Relaxed point defects in CsDyCdS3 (Cmcm)

Each is one defect in a periodic cell, named by the atoms that it adds and removes. Nearby atoms may have rearranged, and its site needn't be the most stable one. Unless it was free, the lattice is the bulk crystal's, which may come from another functional.

Cd in place of one S atom (Cd9Cs8Dy8S23, charge -2), loosely relaxed in r2SCAN+rVV10:
48
Lattice="6.1581 7.6703 0 4.1054 0 10.6903 10.2635 -7.6703 0" pbc="T T T"
Dy 0.047 0.051 0.007
Dy 8.179 0.035 0.054
Dy 4.09 0.1 0.138
S 1.938 1.921 0.429
S 6.235 1.86 0.398
S 8.193 -5.872 0.453
S 10.299 1.819 0.454
Cs 6.475 -3.801 2.708
Cs 10.301 -3.671 2.678
Cs 14.338 -3.672 2.665
Cd 4.055 -1.599 2.655
S 12.311 -0.856 2.671
S 8.251 -0.753 2.685
S 16.419 -0.81 2.653
Cd 2.341 0.622 2.662
Cd 5.846 0.562 2.674
Cd 14.383 0.642 2.666
Cd 10.293 0.73 2.678
Cs 7.897 3.78 2.668
S 12.203 -5.767 4.906
S 10.315 1.832 4.897
S 14.368 1.775 4.893
S 6.231 1.871 4.944
Dy 4.098 0.104 5.199
Dy 16.476 0.014 5.283
Dy 8.181 0.062 5.334
Dy 12.309 -0.014 5.363
S 6.155 -1.76 5.797
S 10.248 -1.795 5.831
S 14.372 -1.813 5.803
S 8.229 5.883 5.787
Cs 12.306 -3.997 8.002
Cd 10.243 -0.661 8.049
Cd 14.371 -0.695 8.014
Cd 18.492 -0.675 7.993
Cd 6.155 -0.634 8.001
S 12.33 0.846 8.009
S 16.414 0.844 8.021
S 4.089 0.877 7.967
Cs 6.176 3.675 8.023
Cs 10.286 3.701 7.985
S 8.221 0.884 8.063
Cs 14.36 3.703 8.077
S 10.251 -1.78 10.25
S 14.359 -1.812 10.226
S 18.482 -1.794 10.213
S 12.322 5.911 10.209
Dy 16.419 -0.014 10.671

Cd in place of one S atom (Cd9Cs8Dy8S23, charge -4), loosely relaxed in r2SCAN+rVV10:
48
Lattice="6.1581 7.6703 0 4.1054 0 10.6903 10.2635 -7.6703 0" pbc="T T T"
Dy 8.171 0.023 0.033
Dy 4.092 0.05 0.153
S 1.928 1.919 0.438
S 6.253 1.858 0.385
S 8.191 -5.873 0.459
S 10.299 1.817 0.456
Cd 4.061 -1.575 2.645
Cs 6.435 -3.768 2.702
Cs 10.296 -3.696 2.684
Cs 14.343 -3.717 2.678
S 12.314 -0.865 2.674
S 8.274 -0.778 2.663
S 16.391 -0.829 2.677
Cd 5.85 0.535 2.662
Cd 2.339 0.587 2.667
Cd 14.382 0.65 2.671
Cd 10.289 0.727 2.68
Cs 7.94 3.814 2.668
S 12.195 -5.772 4.923
S 10.314 1.829 4.892
S 14.372 1.795 4.889
S 6.235 1.862 4.939
Dy 4.097 0.027 5.174
Dy 16.479 0.009 5.31
Dy 8.172 0.043 5.35
Dy 12.311 -0.009 5.356
S 6.182 -1.78 5.801
S 10.265 -1.81 5.819
S 14.36 -1.817 5.831
S 8.194 5.874 5.828
Cs 12.3 -3.972 7.987
Cd 14.372 -0.65 8.02
Cd 6.15 -0.626 7.994
Cd 10.284 -0.634 8.03
Cd 18.456 -0.647 8.009
S 4.073 0.894 8.007
S 8.243 0.898 8.02
S 12.347 0.916 7.98
Cs 6.184 3.659 8.015
Cs 10.265 3.723 7.983
S 16.394 0.915 8.055
Cs 14.362 3.755 8.092
S 10.274 -1.782 10.213
S 14.375 -1.823 10.209
S 18.471 -1.803 10.228
S 12.301 5.892 10.191
Dy 4.163 0.03 10.68
Dy 16.417 -0.017 10.677

Cd in place of one S atom (Cd9Cs8Dy8S23, charge +1, atomic moments summing to 0.5 μB), relaxed in r2SCAN+rVV10:
48
Lattice="6.1581 7.6703 0 4.1054 0 10.6903 10.2635 -7.6703 0" pbc="T T T"
Dy 8.18 0.02 0.004
Dy 12.301 -0.011 0.026
Dy 6.169 7.589 0.006
S 8.206 -5.918 0.448
S 2.062 1.744 0.42
S 6.143 1.805 0.485
S 10.261 1.803 0.503
Cs 10.271 -3.76 2.147
Cs 6.153 -3.638 2.621
Cs 14.326 -3.648 2.71
S 4.096 -0.865 2.68
S 16.431 -0.838 2.702
Cd 2.068 0.706 2.668
Cd 6.131 0.67 2.675
Cd 10.248 0.71 2.716
Cd 14.4 0.699 2.682
Cs 8.186 4.004 2.656
S 8.217 -0.841 2.751
S 12.31 -0.798 2.792
S 12.334 -5.865 4.899
S 6.078 1.841 4.883
S 14.491 1.954 4.858
S 10.24 1.768 4.96
Cd 10.5 -2.456 5.407
Dy 4.06 -0.056 5.362
Dy 16.474 0.013 5.36
Dy 8.038 0.171 5.369
Dy 12.504 0.31 5.376
S 6.207 -1.806 5.8
S 14.278 -1.712 5.79
S 8.177 5.83 5.826
Cd 10.286 -0.786 7.768
Cd 6.163 -0.749 8.042
Cd 14.359 -0.643 8.017
S 4.101 0.769 8.031
S 8.215 0.802 8.027
S 16.434 0.85 8.044
Cs 6.141 3.644 8.028
Cd 18.449 -0.739 8.055
S 12.295 0.882 8.051
Cs 10.229 3.657 8.078
Cs 12.399 -4.066 8.199
Cs 14.351 3.646 8.227
S 10.3 -1.78 10.123
S 14.355 -1.776 10.197
S 18.438 -1.841 10.272
S 12.327 5.811 10.252
Dy 8.24 -0.038 10.672

Cd in place of one S atom (Cd9Cs8Dy8S23, charge +3, atomic moments summing to 0.4 μB), loosely relaxed in r2SCAN+rVV10:
48
Lattice="6.1581 7.6703 0 4.1054 0 10.6903 10.2635 -7.6703 0" pbc="T T T"
Dy 12.394 0.002 0.015
Dy 8.179 0.104 0.027
Cd 10.266 4.348 0.036
Dy 10.22 -7.596 0.149
S 8.231 -5.826 0.527
S 10.265 1.944 0.479
S 2.055 1.847 0.569
S 6.143 1.89 0.557
Cs 10.282 -3.632 2.655
S 12.264 -0.775 2.675
S 16.56 -0.81 2.727
S 8.111 -0.701 2.657
Cd 14.41 0.616 2.688
Cd 2.302 0.662 2.748
Cd 5.857 0.652 2.719
Cd 10.241 0.764 2.732
Cs 14.335 -3.562 2.768
Cs 6.308 -3.697 3.002
Cs 8.109 3.977 3.092
S 12.346 -5.836 4.914
S 14.394 1.734 4.861
S 6.102 1.819 4.901
S 10.273 1.832 4.952
Dy 8.192 0.045 5.295
Dy 12.317 -0.044 5.362
Dy 16.464 -0.006 5.398
Dy 4.086 0.17 5.629
S 10.212 -1.803 5.781
S 6.098 -1.722 5.816
S 14.386 -1.791 5.863
S 8.299 5.925 5.885
Cs 14.343 3.602 7.452
Cd 10.21 -0.713 7.983
S 8.193 0.903 7.983
Cs 10.258 3.705 8.039
Cs 12.354 -3.977 8.072
Cd 6.203 -0.723 8.067
Cd 18.478 -0.667 8.111
Cd 14.365 -0.644 8.058
S 12.245 0.821 8.059
S 16.44 0.881 8.064
Cs 6.137 3.76 8.077
S 4.172 0.85 8.185
S 10.146 -1.758 10.314
S 18.509 -1.779 10.318
S 14.327 -1.651 10.326
S 12.443 5.89 10.366
Dy 8.208 0.342 10.543

Cd in place of one S atom (Cd9Cs8Dy8S23, charge -1, atomic moments summing to 0.5 μB), loosely relaxed in r2SCAN+rVV10:
48
Lattice="6.1581 7.6703 0 4.1054 0 10.6903 10.2635 -7.6703 0" pbc="T T T"
Dy 0.056 0.035 0.043
Dy 8.167 0.023 0.036
S 1.978 1.91 0.432
S 6.191 1.853 0.408
S 8.218 -5.891 0.474
S 10.28 1.8 0.462
Cd 4.056 -1.661 2.632
Cs 6.46 -3.884 2.704
Cs 10.287 -3.665 2.677
Cs 14.374 -3.571 2.674
S 12.315 -0.85 2.673
S 16.554 -0.78 2.671
S 8.12 -0.745 2.669
Cd 14.438 0.601 2.677
Cd 5.699 0.683 2.67
Cd 10.242 0.668 2.668
Cd 2.482 0.757 2.671
Cs 7.92 3.721 2.667
S 12.247 -5.764 4.915
S 10.288 1.803 4.873
S 14.387 1.766 4.89
S 6.196 1.86 4.928
Dy 8.171 0.03 5.297
Dy 16.485 0.019 5.306
Dy 12.314 -0.014 5.352
Dy 4.093 0.141 5.355
S 6.12 -1.76 5.782
S 10.233 -1.804 5.804
S 14.388 -1.807 5.808
S 8.261 5.9 5.795
Cs 12.303 -3.983 8.027
Cd 6.151 -0.669 8.001
Cd 10.24 -0.675 8.013
Cd 14.371 -0.682 8.017
Cd 18.494 -0.684 8.025
S 12.312 0.841 8.006
S 16.43 0.841 8.028
S 4.103 0.885 8.01
S 8.202 0.883 8.019
Cs 6.169 3.704 8.024
Cs 10.279 3.692 7.966
Cs 14.362 3.678 8.071
S 10.215 -1.765 10.236
S 14.35 -1.807 10.229
S 18.501 -1.803 10.234
S 12.342 5.91 10.222
Dy 16.421 -0.012 10.684
Dy 8.191 0.129 10.675

Cd in place of one S atom (Cd9Cs8Dy8S23, charge -3, atomic moments summing to 0.6 μB), loosely relaxed in r2SCAN+rVV10:
48
Lattice="6.1581 7.6703 0 4.1054 0 10.6903 10.2635 -7.6703 0" pbc="T T T"
Dy 0.054 0.044 -0.001
Dy 8.166 0.036 0.047
Dy 4.098 0.035 0.148
S 1.936 1.908 0.429
S 6.243 1.859 0.387
S 8.189 -5.862 0.463
S 10.301 1.815 0.454
Cs 6.434 -3.754 2.709
Cs 10.302 -3.687 2.68
Cs 14.345 -3.71 2.672
Cd 4.059 -1.569 2.658
S 12.314 -0.859 2.674
S 8.264 -0.766 2.67
S 16.401 -0.824 2.668
Cd 5.842 0.543 2.667
Cd 2.347 0.598 2.664
Cd 14.385 0.648 2.668
Cd 10.289 0.728 2.678
Cs 7.93 3.819 2.663
S 12.2 -5.778 4.916
S 10.316 1.829 4.892
S 14.367 1.787 4.89
S 6.231 1.863 4.938
Dy 4.098 0.026 5.179
Dy 16.485 0.014 5.29
Dy 8.163 0.056 5.341
Dy 12.312 0 5.357
S 6.198 -1.784 5.826
S 10.265 -1.79 5.812
S 14.364 -1.805 5.813
S 8.174 5.871 5.851
Cs 12.315 -3.996 7.985
Cd 14.373 -0.668 8.014
Cd 18.465 -0.655 8.023
Cd 6.152 -0.616 7.998
Cd 10.268 -0.632 8.023
S 4.074 0.878 8.008
S 8.234 0.891 8.019
S 12.347 0.887 7.992
S 16.398 0.882 8.039
Cs 6.176 3.649 8.02
Cs 10.273 3.715 7.985
Cs 14.359 3.74 8.098
S 10.305 -1.796 10.187
S 14.368 -1.804 10.217
S 18.466 -1.798 10.237
S 12.282 5.896 10.179
Dy 16.422 -0.004 10.678

Cd in place of one Cs atom (Cd9Cs7Dy8S24, charge +1), loosely relaxed in r2SCAN+rVV10:
48
Lattice="6.1581 7.6703 0 4.1054 0 10.6903 10.2635 -7.6703 0" pbc="T T T"
Dy 4.07 -0.092 0.017
S 8.167 -5.938 0.398
S 2.062 1.728 0.384
S 6.188 1.708 0.439
S 10.269 1.79 0.371
Cs 6.255 -3.663 2.595
Cs 14.273 -3.703 2.567
S 16.403 -0.86 2.644
Cd 2.004 0.746 2.64
Cd 14.51 0.835 2.647
Cd 10.287 0.919 2.625
Cs 8.152 4.003 2.645
S 4.078 -0.881 2.655
S 8.295 -0.89 2.662
S 12.293 -0.855 2.655
Cd 6.091 0.673 2.657
Cd 10.32 -2.2 3.443
S 12.319 -5.898 4.878
S 10.266 1.745 4.914
S 6.16 1.773 4.853
S 14.385 1.816 4.883
Dy 4.071 -0.057 5.323
Dy 16.445 -0.05 5.311
Dy 8.132 0.03 5.391
Dy 12.418 0.051 5.366
S 14.343 -1.841 5.747
S 6.177 -1.845 5.763
S 8.2 5.8 5.77
S 10.263 -1.929 5.889
Cs 12.335 -4.083 8.033
Cd 6.137 -0.786 8.005
Cd 14.385 -0.813 7.992
Cd 18.472 -0.763 7.983
S 4.105 0.766 7.984
S 8.187 0.796 8.002
S 12.356 0.808 7.995
S 16.408 0.772 7.979
Cs 6.14 3.609 8.008
Cs 10.257 3.628 8.014
Cs 14.382 3.634 8.028
Cd 10.269 -0.61 8.068
S 10.289 -1.859 10.19
S 14.371 -1.872 10.227
S 18.465 -1.873 10.193
S 12.308 5.774 10.207
Dy 12.36 -0.064 10.643
Dy 16.424 -0.065 10.598
Dy 10.259 7.614 10.657

Cd in place of one Dy atom (Cd9Cs8Dy7S24, charge -1), relaxed in r2SCAN+rVV10:
48
Lattice="6.1581 7.6703 0 4.1054 0 10.6903 10.2635 -7.6703 0" pbc="T T T"
Dy 12.368 0.016 0.003
Cd 6.16 7.664 0.002
S 2.032 1.806 0.449
S 6.151 1.792 0.443
S 8.2 -5.833 0.475
S 10.261 1.807 0.463
Cs 10.268 -3.687 2.622
Cs 14.354 -3.674 2.64
Cd 2.007 0.661 2.639
Cs 8.206 4.016 2.642
Cs 6.158 -3.673 2.673
S 4.101 -0.85 2.652
S 8.217 -0.848 2.664
S 12.321 -0.846 2.682
Cd 6.151 0.676 2.654
Cd 10.273 0.69 2.672
Cd 14.416 0.672 2.651
S 16.415 -0.898 2.757
S 12.307 -5.851 4.845
S 6.177 1.815 4.85
S 10.269 1.815 4.881
S 14.365 1.792 4.885
Dy 8.206 0.004 5.345
Dy 12.32 -0.002 5.339
Dy 16.439 -0.019 5.335
Dy 4.089 0.022 5.351
S 6.162 -1.788 5.801
S 10.257 -1.813 5.802
S 14.351 -1.812 5.835
S 8.219 5.854 5.837
S 4.113 0.902 7.926
Cs 12.32 -4.012 8.04
Cd 6.109 -0.668 8.034
Cd 10.254 -0.687 8.012
Cd 14.376 -0.675 8.031
Cd 18.522 -0.657 8.044
S 8.206 0.848 8.002
S 12.31 0.85 8.02
S 16.427 0.851 8.034
Cs 6.173 3.676 8.047
Cs 14.368 3.678 8.014
Cs 10.26 3.691 8.057
S 10.268 -1.802 10.222
S 14.378 -1.793 10.241
S 18.491 -1.799 10.234
S 12.328 5.832 10.206
Dy 8.157 -0.013 10.684
Dy 12.318 0.001 10.687

Cd in place of one Dy atom (Cd9Cs8Dy7S24, charge -2, atomic moments summing to 0.6 μB), relaxed in r2SCAN+rVV10:
48
Lattice="6.1581 7.6703 0 4.1054 0 10.6903 10.2635 -7.6703 0" pbc="T T T"
Dy 12.319 0.009 0.008
S 8.016 -5.783 0.523
S 6.202 1.809 0.46
S 10.215 1.813 0.484
S 2.221 1.861 0.465
Cs 10.263 -3.742 2.542
Cs 14.353 -3.694 2.625
S 4.119 -0.867 2.644
Cd 1.963 0.587 2.566
Cd 14.456 0.585 2.599
Cs 8.223 4.011 2.613
Cs 6.146 -3.687 2.684
S 8.219 -0.876 2.673
S 12.3 -0.877 2.695
Cd 6.162 0.662 2.651
Cd 10.268 0.671 2.679
S 16.42 -0.997 2.863
S 12.288 -5.877 4.779
S 6.192 1.832 4.825
S 14.371 1.779 4.833
S 10.27 1.813 4.881
Dy 4.086 0.023 5.326
Dy 12.335 -0.003 5.329
Dy 8.191 0.005 5.356
Dy 16.442 -0.02 5.359
S 10.257 -1.811 5.803
S 6.156 -1.776 5.853
S 14.335 -1.829 5.859
S 8.239 5.88 5.906
S 4.108 1.001 7.82
Cd 10.259 -0.669 8.005
Cd 14.365 -0.66 8.033
S 8.227 0.879 7.99
S 12.308 0.877 8.011
S 16.409 0.87 8.04
Cs 14.379 3.689 8.001
Cs 12.305 -4.009 8.072
Cd 6.071 -0.582 8.086
Cd 18.565 -0.582 8.119
Cs 6.174 3.697 8.059
Cs 10.264 3.744 8.141
S 18.306 -1.858 10.22
S 10.312 -1.808 10.202
S 14.325 -1.809 10.223
S 12.51 5.784 10.162
Cd 4.106 -0.002 10.688
Dy 8.206 -0.006 10.676
Dy 12.318 0.001 10.687
